Relaxed structures from a DFT study of SiClF3 adsorbed on Ni/Si-terminated NiSi(111)

They can include metastable forms and reference structures, such as a clean host or a free molecule. Learned potentials proposed many of the starting structures, and made any amorphous part.

A slab (ClF3Ni42Si49), relaxed in rev-vdW-DF2 with the first 51 atoms held:
95
Lattice="12.2077 0 0 -3.6401 9.4845 0 0 0 27.5" pbc="T T F"
Si 10.925 0.632 6
Si 5.643 3.794 6
Si 0.36 6.955 6
Ni 10.224 2.833 6.214
Ni 4.942 5.995 6.214
Ni -0.341 9.156 6.214
Si 5.426 0.475 6.349
Si 0.144 3.637 6.349
Si 7.069 6.798 6.349
Si 1.746 1.488 6.425
Si 8.671 4.65 6.425
Si 3.389 7.811 6.425
Ni 3.874 2.291 6.56
Ni -1.409 5.453 6.56
Ni 5.516 8.614 6.56
Si 8.455 1.331 6.774
Si 3.172 4.492 6.774
Si -2.11 7.654 6.774
Ni 6.365 2.25 7.511
Ni 1.083 5.412 7.511
Ni 8.008 8.573 7.511
Ni -0.119 1.743 7.78
Ni 6.806 4.905 7.78
Ni 1.523 8.066 7.78
Si 9.998 2.662 8.517
Si 4.716 5.824 8.517
Si -0.567 8.985 8.517
Ni 2.372 1.702 8.731
Ni 9.297 4.863 8.731
Ni 4.015 8.025 8.731
Si 6.102 0.357 8.942
Si 4.499 2.505 8.866
Si 0.82 3.518 8.942
Si -0.783 5.667 8.866
Si 7.745 6.68 8.942
Si 6.142 8.828 8.866
Ni 8.229 1.16 9.077
Ni 2.947 4.321 9.077
Ni -2.336 7.483 9.077
Si 0.603 0.2 9.291
Si 7.528 3.361 9.291
Si 2.246 6.522 9.291
Ni 10.721 1.119 10.028
Ni 5.438 4.28 10.028
Ni 0.156 7.441 10.028
Ni 4.236 0.612 10.296
Ni -1.046 3.773 10.296
Ni 5.879 6.934 10.296
Si 2.147 1.531 11.033
Si 9.072 4.692 11.033
Si 3.789 7.854 11.033
Ni 6.724 0.555 11.223
Ni 1.441 3.716 11.227
Ni 8.366 6.878 11.227
Si 8.86 1.343 11.413
Si 3.578 4.505 11.415
Si -1.705 7.666 11.414
Si 5.171 2.365 11.49
Si -0.112 5.526 11.49
Si 6.813 8.689 11.49
Ni 0.381 0.004 11.573
Ni 7.306 3.166 11.573
Ni 2.023 6.327 11.571
Si -0.319 2.225 11.795
Si 6.607 5.386 11.794
Si 1.325 8.548 11.793
Ni 9.763 3.139 12.544
Ni 4.479 6.301 12.549
Ni -0.802 9.462 12.545
Ni 3.283 2.617 12.858
Ni -1.998 5.778 12.858
Ni 4.926 8.941 12.858
Si 6.552 0.299 13.626
Si 1.269 3.457 13.633
Si 8.197 6.616 13.634
Ni 5.715 2.531 13.719
Ni 0.432 5.692 13.72
Ni 7.361 8.854 13.719
Si 0.929 0.046 13.936
Si 7.851 3.2 13.938
Si 2.566 6.365 13.93
Si 9.493 1.245 14.031
Ni -0.503 1.868 13.988
Si 4.211 4.406 14.032
Ni 6.423 5.028 13.987
Si -1.07 7.57 14.031
Ni 1.142 8.192 13.985
Si 4.197 0.911 14.236
Si -1.087 4.072 14.236
Si 5.845 7.234 14.227
F 7.282 0.283 16.892
F 3.682 7.207 17.052
F 1.538 8.495 17.643
Si 3.113 8.525 17.715
Cl 3.725 8.655 19.628

A slab (ClF3Ni42Si49), relaxed in rev-vdW-DF2 with the first 51 atoms held:
95
Lattice="12.2077 0 0 -3.6401 9.4845 0 0 0 27.5" pbc="T T F"
Si 10.925 0.632 6
Si 5.643 3.794 6
Si 0.36 6.955 6
Ni 10.224 2.833 6.214
Ni 4.942 5.995 6.214
Ni -0.341 9.156 6.214
Si 5.426 0.475 6.349
Si 0.144 3.637 6.349
Si 7.069 6.798 6.349
Si 1.746 1.488 6.425
Si 8.671 4.65 6.425
Si 3.389 7.811 6.425
Ni 3.874 2.291 6.56
Ni -1.409 5.453 6.56
Ni 5.516 8.614 6.56
Si 8.455 1.331 6.774
Si 3.172 4.492 6.774
Si -2.11 7.654 6.774
Ni 6.365 2.25 7.511
Ni 1.083 5.412 7.511
Ni 8.008 8.573 7.511
Ni -0.119 1.743 7.78
Ni 6.806 4.905 7.78
Ni 1.523 8.066 7.78
Si 9.998 2.662 8.517
Si 4.716 5.824 8.517
Si -0.567 8.985 8.517
Ni 2.372 1.702 8.731
Ni 9.297 4.863 8.731
Ni 4.015 8.025 8.731
Si 6.102 0.357 8.942
Si 4.499 2.505 8.866
Si 0.82 3.518 8.942
Si -0.783 5.667 8.866
Si 7.745 6.68 8.942
Si 6.142 8.828 8.866
Ni 8.229 1.16 9.077
Ni 2.947 4.321 9.077
Ni -2.336 7.483 9.077
Si 0.603 0.2 9.291
Si 7.528 3.361 9.291
Si 2.246 6.522 9.291
Ni 10.721 1.119 10.028
Ni 5.438 4.28 10.028
Ni 0.156 7.441 10.028
Ni 4.236 0.612 10.296
Ni -1.046 3.773 10.296
Ni 5.879 6.934 10.296
Si 2.147 1.531 11.033
Si 9.072 4.692 11.033
Si 3.789 7.854 11.033
Ni 6.723 0.555 11.227
Ni 1.442 3.716 11.223
Ni 8.367 6.878 11.227
Si 8.86 1.342 11.414
Si 3.578 4.505 11.413
Si -1.704 7.667 11.415
Si 5.171 2.366 11.489
Si -0.111 5.527 11.489
Si 6.813 8.688 11.49
Ni 0.381 0.003 11.571
Ni 7.307 3.166 11.573
Ni 2.024 6.327 11.573
Si -0.317 2.225 11.791
Si 6.607 5.386 11.795
Si 1.324 8.547 11.795
Ni 9.764 3.138 12.544
Ni 4.481 6.3 12.543
Ni -0.803 9.462 12.55
Ni 3.286 2.617 12.857
Ni -1.998 5.777 12.856
Ni 4.928 8.938 12.858
Si 6.556 0.292 13.634
Si 1.27 3.455 13.626
Si 8.197 6.618 13.633
Ni 5.721 2.529 13.718
Ni 0.435 5.69 13.717
Ni 7.358 8.851 13.721
Si 0.924 0.041 13.931
Si 7.856 3.206 13.937
Si 2.571 6.363 13.936
Si 9.495 1.245 14.03
Ni -0.501 1.866 13.982
Si 4.214 4.407 14.029
Ni 6.426 5.028 13.987
Si -1.071 7.565 14.032
Ni 1.141 8.189 13.987
Si 4.204 0.911 14.228
Si -1.084 4.071 14.234
Si 5.839 7.23 14.236
F 2.012 0.7 17.064
Cl 2.08 3.657 17.215
F -0.222 1.83 17.634
Si 1.339 1.895 17.852
F 1.638 1.701 19.389

A slab (ClF3Ni42Si49), relaxed in rev-vdW-DF2 with the first 51 atoms held:
95
Lattice="12.2077 0 0 -3.6401 9.4845 0 0 0 27.5" pbc="T T F"
Si 10.925 0.632 6
Si 5.643 3.794 6
Si 0.36 6.955 6
Ni 10.224 2.833 6.214
Ni 4.942 5.995 6.214
Ni -0.341 9.156 6.214
Si 5.426 0.475 6.349
Si 0.144 3.637 6.349
Si 7.069 6.798 6.349
Si 1.746 1.488 6.425
Si 8.671 4.65 6.425
Si 3.389 7.811 6.425
Ni 3.874 2.291 6.56
Ni -1.409 5.453 6.56
Ni 5.516 8.614 6.56
Si 8.455 1.331 6.774
Si 3.172 4.492 6.774
Si -2.11 7.654 6.774
Ni 6.365 2.25 7.511
Ni 1.083 5.412 7.511
Ni 8.008 8.573 7.511
Ni -0.119 1.743 7.78
Ni 6.806 4.905 7.78
Ni 1.523 8.066 7.78
Si 9.998 2.662 8.517
Si 4.716 5.824 8.517
Si -0.567 8.985 8.517
Ni 2.372 1.702 8.731
Ni 9.297 4.863 8.731
Ni 4.015 8.025 8.731
Si 6.102 0.357 8.942
Si 4.499 2.505 8.866
Si 0.82 3.518 8.942
Si -0.783 5.667 8.866
Si 7.745 6.68 8.942
Si 6.142 8.828 8.866
Ni 8.229 1.16 9.077
Ni 2.947 4.321 9.077
Ni -2.336 7.483 9.077
Si 0.603 0.2 9.291
Si 7.528 3.361 9.291
Si 2.246 6.522 9.291
Ni 10.721 1.119 10.028
Ni 5.438 4.28 10.028
Ni 0.156 7.441 10.028
Ni 4.236 0.612 10.296
Ni -1.046 3.773 10.296
Ni 5.879 6.934 10.296
Si 2.147 1.531 11.033
Si 9.072 4.692 11.033
Si 3.789 7.854 11.033
Ni 6.724 0.555 11.227
Ni 1.441 3.717 11.227
Ni 8.367 6.878 11.223
Si 8.861 1.343 11.415
Si 3.578 4.505 11.414
Si -1.705 7.667 11.413
Si 5.17 2.365 11.49
Si -0.111 5.527 11.489
Si 6.813 8.688 11.491
Ni 0.381 0.004 11.573
Ni 7.305 3.165 11.571
Ni 2.024 6.327 11.573
Si -0.318 2.224 11.794
Si 6.607 5.386 11.793
Si 1.324 8.548 11.795
Ni 9.761 3.139 12.548
Ni 4.482 6.3 12.545
Ni -0.802 9.461 12.544
Ni 3.285 2.616 12.858
Ni -1.998 5.779 12.857
Ni 4.926 8.939 12.858
Si 6.552 0.295 13.633
Si 1.274 3.454 13.634
Si 8.195 6.621 13.626
Ni 5.715 2.53 13.72
Ni 0.437 5.692 13.719
Ni 7.358 8.853 13.719
Si 0.927 0.038 13.938
Si 7.849 3.202 13.93
Si 2.573 6.369 13.937
Si 9.494 1.244 14.032
Ni -0.501 1.866 13.986
Si 4.213 4.408 14.031
Ni 6.425 5.03 13.985
Si -1.071 7.568 14.03
Ni 1.14 8.191 13.988
Si 4.196 0.91 14.236
Si -1.077 4.071 14.224
Si 5.84 7.234 14.237
F 9.01 6.579 16.871
F 9.035 4.017 17.025
F 6.916 5.321 17.67
Si 8.493 5.338 17.704
Cl 9.155 5.459 19.6

A slab (ClF3Ni42Si49), relaxed in rev-vdW-DF2 with the first 51 atoms held:
95
Lattice="12.2077 0 0 -3.6401 9.4845 0 0 0 27.5" pbc="T T F"
Si 10.925 0.632 6
Si 5.643 3.794 6
Si 0.36 6.955 6
Ni 10.224 2.833 6.214
Ni 4.942 5.995 6.214
Ni -0.341 9.156 6.214
Si 5.426 0.475 6.349
Si 0.144 3.637 6.349
Si 7.069 6.798 6.349
Si 1.746 1.488 6.425
Si 8.671 4.65 6.425
Si 3.389 7.811 6.425
Ni 3.874 2.291 6.56
Ni -1.409 5.453 6.56
Ni 5.516 8.614 6.56
Si 8.455 1.331 6.774
Si 3.172 4.492 6.774
Si -2.11 7.654 6.774
Ni 6.365 2.25 7.511
Ni 1.083 5.412 7.511
Ni 8.008 8.573 7.511
Ni -0.119 1.743 7.78
Ni 6.806 4.905 7.78
Ni 1.523 8.066 7.78
Si 9.998 2.662 8.517
Si 4.716 5.824 8.517
Si -0.567 8.985 8.517
Ni 2.372 1.702 8.731
Ni 9.297 4.863 8.731
Ni 4.015 8.025 8.731
Si 6.102 0.357 8.942
Si 4.499 2.505 8.866
Si 0.82 3.518 8.942
Si -0.783 5.667 8.866
Si 7.745 6.68 8.942
Si 6.142 8.828 8.866
Ni 8.229 1.16 9.077
Ni 2.947 4.321 9.077
Ni -2.336 7.483 9.077
Si 0.603 0.2 9.291
Si 7.528 3.361 9.291
Si 2.246 6.522 9.291
Ni 10.721 1.119 10.028
Ni 5.438 4.28 10.028
Ni 0.156 7.441 10.028
Ni 4.236 0.612 10.296
Ni -1.046 3.773 10.296
Ni 5.879 6.934 10.296
Si 2.147 1.531 11.033
Si 9.072 4.692 11.033
Si 3.789 7.854 11.033
Ni 6.724 0.555 11.227
Ni 1.441 3.716 11.223
Ni 8.367 6.878 11.227
Si 8.86 1.343 11.414
Si 3.577 4.505 11.413
Si -1.704 7.667 11.415
Si 5.171 2.366 11.489
Si -0.111 5.526 11.491
Si 6.813 8.688 11.491
Ni 0.38 0.003 11.57
Ni 7.306 3.166 11.573
Ni 2.023 6.328 11.573
Si -0.318 2.225 11.793
Si 6.607 5.386 11.795
Si 1.324 8.548 11.795
Ni 9.764 3.139 12.545
Ni 4.481 6.3 12.543
Ni -0.804 9.463 12.55
Ni 3.284 2.618 12.857
Ni -1.999 5.778 12.857
Ni 4.927 8.94 12.858
Si 6.555 0.294 13.634
Si 1.27 3.457 13.627
Si 8.195 6.62 13.633
Ni 5.72 2.531 13.718
Ni 0.435 5.692 13.719
Ni 7.357 8.853 13.721
Si 0.923 0.043 13.929
Si 7.855 3.207 13.937
Si 2.57 6.366 13.936
Si 9.494 1.246 14.032
Ni -0.502 1.869 13.985
Si 4.213 4.408 14.029
Ni 6.424 5.03 13.988
Si -1.072 7.567 14.031
Ni 1.14 8.191 13.988
Si 4.202 0.913 14.23
Si -1.085 4.073 14.237
Si 5.838 7.233 14.237
F 2 0.661 17.069
Cl 2.15 3.615 17.217
F -0.209 1.856 17.606
Si 1.35 1.875 17.845
F 1.623 1.676 19.387

A slab (ClF3Ni42Si49), relaxed in rev-vdW-DF2 with the first 51 atoms held:
95
Lattice="12.2077 0 0 -3.6401 9.4845 0 0 0 27.5" pbc="T T F"
Si 10.925 0.632 6
Si 5.643 3.794 6
Si 0.36 6.955 6
Ni 10.224 2.833 6.214
Ni 4.942 5.995 6.214
Ni -0.341 9.156 6.214
Si 5.426 0.475 6.349
Si 0.144 3.637 6.349
Si 7.069 6.798 6.349
Si 1.746 1.488 6.425
Si 8.671 4.65 6.425
Si 3.389 7.811 6.425
Ni 3.874 2.291 6.56
Ni -1.409 5.453 6.56
Ni 5.516 8.614 6.56
Si 8.455 1.331 6.774
Si 3.172 4.492 6.774
Si -2.11 7.654 6.774
Ni 6.365 2.25 7.511
Ni 1.083 5.412 7.511
Ni 8.008 8.573 7.511
Ni -0.119 1.743 7.78
Ni 6.806 4.905 7.78
Ni 1.523 8.066 7.78
Si 9.998 2.662 8.517
Si 4.716 5.824 8.517
Si -0.567 8.985 8.517
Ni 2.372 1.702 8.731
Ni 9.297 4.863 8.731
Ni 4.015 8.025 8.731
Si 6.102 0.357 8.942
Si 4.499 2.505 8.866
Si 0.82 3.518 8.942
Si -0.783 5.667 8.866
Si 7.745 6.68 8.942
Si 6.142 8.828 8.866
Ni 8.229 1.16 9.077
Ni 2.947 4.321 9.077
Ni -2.336 7.483 9.077
Si 0.603 0.2 9.291
Si 7.528 3.361 9.291
Si 2.246 6.522 9.291
Ni 10.721 1.119 10.028
Ni 5.438 4.28 10.028
Ni 0.156 7.441 10.028
Ni 4.236 0.612 10.296
Ni -1.046 3.773 10.296
Ni 5.879 6.934 10.296
Si 2.147 1.531 11.033
Si 9.072 4.692 11.033
Si 3.789 7.854 11.033
Ni 6.725 0.554 11.224
Ni 1.442 3.716 11.226
Ni 8.366 6.878 11.227
Si 8.86 1.343 11.414
Si 3.578 4.504 11.415
Si -1.705 7.665 11.414
Si 5.171 2.365 11.49
Si -0.111 5.526 11.49
Si 6.813 8.689 11.489
Ni 0.382 0.004 11.572
Ni 7.306 3.166 11.573
Ni 2.023 6.326 11.571
Si -0.317 2.225 11.794
Si 6.608 5.386 11.794
Si 1.325 8.547 11.793
Ni 9.764 3.138 12.543
Ni 4.479 6.3 12.547
Ni -0.801 9.461 12.543
Ni 3.284 2.617 12.858
Ni -1.996 5.777 12.858
Ni 4.927 8.94 12.862
Si 6.55 0.296 13.626
Si 1.271 3.458 13.632
Si 8.201 6.614 13.634
Ni 5.716 2.53 13.717
Ni 0.434 5.691 13.72
Ni 7.366 8.851 13.714
Si 0.932 0.045 13.936
Si 7.853 3.198 13.938
Si 2.568 6.366 13.933
Si 9.499 1.247 14.029
Ni -0.499 1.868 13.986
Si 4.212 4.406 14.033
Ni 6.425 5.025 13.986
Si -1.07 7.569 14.03
Ni 1.14 8.191 13.985
Si 4.197 0.91 14.236
Si -1.085 4.07 14.236
Si 5.851 7.229 14.221
F 6.851 0.595 17.005
F 3.731 7.564 17.06
F 5.618 9.275 17.353
Si 4.105 8.968 17.683
Cl 3.807 8.951 19.672
